Relaxed point defects in Ba3WN4 (Pbca)

Each is one defect in a periodic cell, named by the atoms that it adds and removes. Nearby atoms may have rearranged, and its site needn't be the most stable one. Unless it was free, the lattice is the bulk crystal's, which may come from another functional.

C in place of one N atom (Ba24CN31W8, charge -1), loosely relaxed in r2SCAN:
64
Lattice="-10.4323 0 0 0 0 -10.9018 0 -12.2001 0" pbc="T T T"
N -6.457 -2.651 -10.869
N -9.183 -8.795 -10.848
N -7.193 -6.551 -10.831
N -8.454 -0.418 -10.841
Ba -6.551 -10.413 -10.576
Ba -9.096 -4.333 -10.608
W -2.057 -4.702 -9.877
W -3.164 -10.806 -9.845
Ba -5.543 -4.806 -9.554
Ba -10.109 -10.906 -9.525
N -4.455 -12.02 -9.216
N -0.771 -5.917 -9.248
N -3.021 -3.913 -8.459
Ba -7.271 -1.476 -8.46
N -2.212 -10.028 -8.415
Ba -8.351 -7.52 -8.432
N -8.224 -3.937 -7.989
N -7.433 -10.058 -7.916
Ba -3.205 -7.525 -7.855
Ba -2.039 -1.445 -7.86
N -5.931 -5.961 -7.161
N -9.693 -12.052 -7.126
Ba -4.907 -10.908 -6.804
Ba -0.308 -4.799 -6.83
W -8.387 -10.849 -6.493
W -7.237 -4.704 -6.546
Ba -1.331 -10.417 -5.752
Ba -3.89 -4.332 -5.785
N -3.968 -8.786 -5.474
N -1.985 -6.548 -5.505
N -6.432 -3.39 -5.457
N -1.265 -2.668 -5.474
N -3.235 -0.42 -5.504
N -7.198 -11.798 -5.392
N -9.19 -9.57 -5.403
C -8.458 -5.644 -5.402
Ba -6.568 -7.862 -5.156
Ba -9.095 -1.843 -5.14
W -3.174 -7.484 -4.396
W -2.055 -1.372 -4.393
Ba -10.114 -7.43 -4.061
Ba -5.537 -1.305 -4.086
N -4.469 -6.264 -3.781
N -0.753 -0.165 -3.768
Ba -7.24 -4.664 -3.079
Ba -8.375 -10.779 -3.03
N -3.003 -2.149 -2.959
N -2.247 -8.255 -2.945
N -7.427 -8.29 -2.457
Ba -2.026 -4.656 -2.453
N -8.218 -2.125 -2.479
Ba -3.194 -10.749 -2.417
N -5.957 -0.152 -1.665
N -9.699 -6.315 -1.642
Ba -4.899 -7.381 -1.369
Ba -0.315 -1.277 -1.362
W -8.38 -7.504 -1.03
W -7.263 -1.361 -1.045
Ba -1.32 -7.869 -0.286
Ba -3.885 -1.772 -0.298
N -1.979 -11.747 -0.06
N -3.233 -5.646 -0.095
N -1.24 -3.414 -0.055
N -3.98 -9.516 -0.018

C in place of one N atom (Ba24CN31W8, charge +1), loosely relaxed in r2SCAN:
64
Lattice="-10.4323 0 0 0 0 -10.9018 0 -12.2001 0" pbc="T T T"
N -7.158 -6.523 -10.887
N -1.299 -3.401 -10.89
N -8.423 -0.391 -10.872
Ba -6.513 -10.396 -10.652
Ba -9.2 -4.348 -10.511
W -3.156 -10.845 -9.877
W -2.072 -4.742 -9.84
Ba -5.488 -4.759 -9.606
Ba -10.114 -10.939 -9.527
N -4.485 -12.049 -9.28
N -0.729 -5.915 -9.249
Ba -7.168 -1.263 -8.58
Ba -8.306 -7.669 -8.505
N -2.229 -10.091 -8.42
N -2.997 -4.034 -8.36
N -7.426 -10.195 -8.014
N -8.237 -3.746 -8.032
Ba -3.126 -7.573 -7.93
Ba -2.148 -1.468 -7.909
N -6.145 -6.097 -7.32
N -9.744 -11.964 -7.055
Ba -4.89 -10.909 -6.827
Ba -0.351 -4.795 -6.827
W -7.275 -4.722 -6.819
W -8.368 -10.814 -6.506
Ba -1.285 -10.443 -5.748
Ba -3.946 -4.367 -5.696
N -1.929 -6.514 -5.578
N -9.096 -9.405 -5.496
N -3.901 -8.787 -5.46
N -1.362 -2.702 -5.525
N -3.39 -0.517 -5.535
N -7.217 -11.8 -5.393
Ba -6.385 -7.808 -5.068
Ba -9.256 -1.751 -5.138
C -8.133 -4.651 -4.873
N -6.906 -4.187 -4.874
W -3.026 -7.501 -4.42
W -2.2 -1.447 -4.427
Ba -9.957 -7.178 -4.148
Ba -5.688 -1.432 -4.139
N -4.326 -6.317 -3.761
N -0.907 -0.238 -3.774
N -1.992 -8.283 -3.053
N -3.178 -2.318 -3.068
Ba -8.357 -10.692 -3.041
Ba -3.141 -10.773 -2.48
N -7.428 -8.189 -2.549
N -8.226 -2.041 -2.539
Ba -2.023 -4.705 -2.416
Ba -7.077 -4.571 -2.309
N -5.954 -0.116 -1.794
N -9.691 -6.296 -1.638
Ba -4.86 -7.428 -1.365
Ba -0.305 -1.288 -1.38
W -8.36 -7.486 -1.066
W -7.262 -1.304 -1.127
Ba -1.273 -7.901 -0.361
Ba -3.876 -1.756 -0.428
N -6.452 -2.708 -0.181
N -1.971 -11.786 -0.085
N -3.922 -9.528 -0.054
N -3.244 -5.692 -0.063
N -9.125 -8.83 -0.025

C in place of one N atom (Ba24CN31W8, charge +3), loosely relaxed in r2SCAN:
64
Lattice="-10.4323 0 0 0 0 -10.9018 0 -12.2001 0" pbc="T T T"
N -8.356 -0.435 -10.88
Ba -6.486 -10.381 -10.652
Ba -9.143 -4.319 -10.643
W -3.131 -10.871 -9.862
W -2.028 -4.758 -9.883
Ba -5.448 -4.787 -9.555
Ba -10.075 -10.942 -9.547
N -4.475 -12.065 -9.279
N -0.684 -5.937 -9.283
Ba -7.078 -1.203 -8.597
Ba -8.378 -7.633 -8.527
N -2.19 -10.14 -8.4
N -2.926 -4.036 -8.39
N -7.444 -10.161 -8.034
Ba -3.034 -7.639 -7.974
N -8.157 -3.753 -7.953
Ba -2.105 -1.417 -7.924
N -6.364 -6.006 -7.202
N -9.754 -11.943 -7.056
Ba -0.362 -4.792 -6.901
Ba -4.885 -10.886 -6.839
W -7.203 -4.522 -6.654
W -8.375 -10.789 -6.523
Ba -1.31 -10.469 -5.755
Ba -3.74 -4.3 -5.745
N -1.967 -6.463 -5.559
N -9.103 -9.398 -5.498
N -3.967 -8.707 -5.539
N -1.352 -2.697 -5.541
N -3.379 -0.502 -5.533
N -7.212 -11.765 -5.41
Ba -6.487 -7.871 -5.095
Ba -9.307 -1.614 -5.084
C -8.579 -4.98 -4.821
N -7.675 -4.158 -4.692
W -3.146 -7.429 -4.455
W -2.22 -1.466 -4.427
Ba -5.689 -1.376 -4.165
Ba -10.146 -7.392 -4.063
N -4.446 -6.217 -3.828
N -0.925 -0.273 -3.741
N -3.249 -2.389 -3.143
Ba -8.269 -10.692 -3.015
N -2.186 -8.21 -3.031
Ba -3.136 -10.784 -2.462
N -7.381 -8.201 -2.546
N -8.122 -2.148 -2.513
Ba -1.972 -4.733 -2.446
Ba -6.58 -4.594 -2.242
N -5.913 -0.139 -1.829
N -9.709 -6.334 -1.657
Ba -4.789 -7.491 -1.382
Ba -0.246 -1.283 -1.358
W -8.317 -7.453 -1.092
W -7.183 -1.349 -1.124
Ba -1.235 -7.92 -0.354
Ba -3.787 -1.78 -0.442
N -6.343 -2.735 -0.159
N -1.95 -11.806 -0.079
N -3.241 -5.694 -0.071
N -1.265 -3.435 -0.057
N -3.888 -9.525 -0.004
N -9.047 -8.787 -0.008
N -7.132 -6.413 -0.049

C in place of one N atom (Ba24CN31W8, atomic moments summing to 0.5 μB), loosely relaxed in r2SCAN:
64
Lattice="-10.4323 0 0 0 0 -10.9018 0 -12.2001 0" pbc="T T T"
N -9.173 -8.783 -10.873
N -6.447 -2.664 -10.875
N -7.191 -6.528 -10.848
N -8.442 -0.426 -10.85
Ba -6.54 -10.411 -10.598
Ba -9.096 -4.321 -10.618
W -2.044 -4.711 -9.868
W -3.16 -10.812 -9.847
Ba -5.511 -4.799 -9.594
Ba -10.103 -10.908 -9.536
N -4.462 -12.021 -9.228
N -0.75 -5.924 -9.245
Ba -8.384 -7.538 -8.462
Ba -7.237 -1.402 -8.487
N -2.208 -10.039 -8.414
N -2.993 -3.941 -8.43
N -7.428 -10.052 -7.932
Ba -3.187 -7.548 -7.877
N -8.241 -3.879 -7.949
Ba -2.028 -1.433 -7.879
N -5.958 -5.931 -7.163
N -9.691 -12.029 -7.122
Ba -4.891 -10.913 -6.813
Ba -0.341 -4.818 -6.842
W -7.224 -4.673 -6.58
W -8.38 -10.828 -6.5
Ba -1.33 -10.425 -5.762
Ba -3.87 -4.302 -5.752
N -4.009 -8.768 -5.478
N -2.002 -6.541 -5.514
C -8.464 -5.716 -5.466
N -1.249 -2.681 -5.479
N -3.221 -0.434 -5.515
N -7.193 -11.777 -5.396
N -9.181 -9.548 -5.406
N -6.455 -3.401 -5.436
Ba -6.565 -7.905 -5.117
Ba -9.096 -1.788 -5.148
W -3.196 -7.472 -4.405
W -2.042 -1.381 -4.399
Ba -5.528 -1.287 -4.094
Ba -10.166 -7.473 -4.041
N -4.492 -6.254 -3.788
N -0.741 -0.171 -3.776
Ba -8.373 -10.779 -3.021
N -2.267 -8.241 -2.956
Ba -7.176 -4.642 -3.032
N -2.997 -2.154 -2.969
N -7.423 -8.268 -2.481
N -8.201 -2.149 -2.485
Ba -3.19 -10.748 -2.418
Ba -2.021 -4.657 -2.44
N -9.694 -6.295 -1.663
N -5.95 -0.163 -1.678
Ba -4.886 -7.395 -1.367
Ba -0.309 -1.277 -1.364
W -7.253 -1.371 -1.054
W -8.374 -7.485 -1.05
Ba -1.317 -7.875 -0.295
Ba -3.872 -1.767 -0.308
N -1.976 -11.751 -0.064
N -3.228 -5.651 -0.081
N -3.968 -9.513 -0.016
N -1.238 -3.418 -0.045

C in place of one N atom (Ba24CN31W8, charge +2, atomic moments summing to 0.6 μB), loosely relaxed in r2SCAN:
64
Lattice="-10.4323 0 0 0 0 -10.9018 0 -12.2001 0" pbc="T T T"
N -7.158 -6.527 -10.891
N -1.282 -3.433 -10.873
N -8.412 -0.416 -10.872
Ba -6.506 -10.389 -10.665
Ba -9.182 -4.341 -10.497
W -3.158 -10.861 -9.874
W -2.048 -4.77 -9.818
Ba -5.457 -4.816 -9.643
Ba -10.115 -10.957 -9.54
N -4.496 -12.054 -9.279
N -0.7 -5.942 -9.217
Ba -7.147 -1.189 -8.594
Ba -8.42 -7.702 -8.526
N -2.215 -10.12 -8.418
N -2.981 -4.061 -8.344
N -7.447 -10.211 -8.043
Ba -3.049 -7.613 -7.952
N -8.347 -3.672 -7.924
Ba -2.13 -1.454 -7.914
N -6.427 -6.114 -7.378
N -9.758 -11.944 -7.045
Ba -4.89 -10.896 -6.827
Ba -0.338 -4.786 -6.823
W -7.183 -4.552 -6.844
W -8.374 -10.796 -6.516
Ba -1.291 -10.444 -5.743
Ba -3.804 -4.322 -5.677
N -1.93 -6.486 -5.559
N -9.088 -9.366 -5.524
N -3.931 -8.732 -5.513
N -1.359 -2.707 -5.529
N -3.368 -0.494 -5.518
N -7.224 -11.788 -5.402
Ba -6.424 -7.785 -5.094
Ba -9.256 -1.698 -5.139
C -8.067 -4.758 -4.917
N -6.958 -4.106 -4.853
W -3.063 -7.475 -4.435
W -2.182 -1.442 -4.422
Ba -10.015 -7.237 -4.112
Ba -5.67 -1.402 -4.128
N -4.356 -6.28 -3.783
N -0.876 -0.247 -3.775
N -2.048 -8.273 -3.059
N -3.159 -2.312 -3.064
Ba -8.341 -10.693 -3.038
N -7.42 -8.187 -2.555
Ba -3.135 -10.789 -2.469
N -8.208 -2.083 -2.528
Ba -2.009 -4.711 -2.386
Ba -7.048 -4.597 -2.28
N -5.947 -0.142 -1.785
N -9.687 -6.285 -1.637
Ba -4.852 -7.45 -1.387
Ba -0.297 -1.306 -1.375
W -8.358 -7.486 -1.076
W -7.25 -1.334 -1.12
Ba -1.278 -7.926 -0.374
Ba -3.866 -1.773 -0.414
N -6.449 -2.747 -0.165
N -1.982 -11.814 -0.082
N -3.907 -9.532 -0.049
N -9.128 -8.84 -0.049
N -3.222 -5.724 -0.037
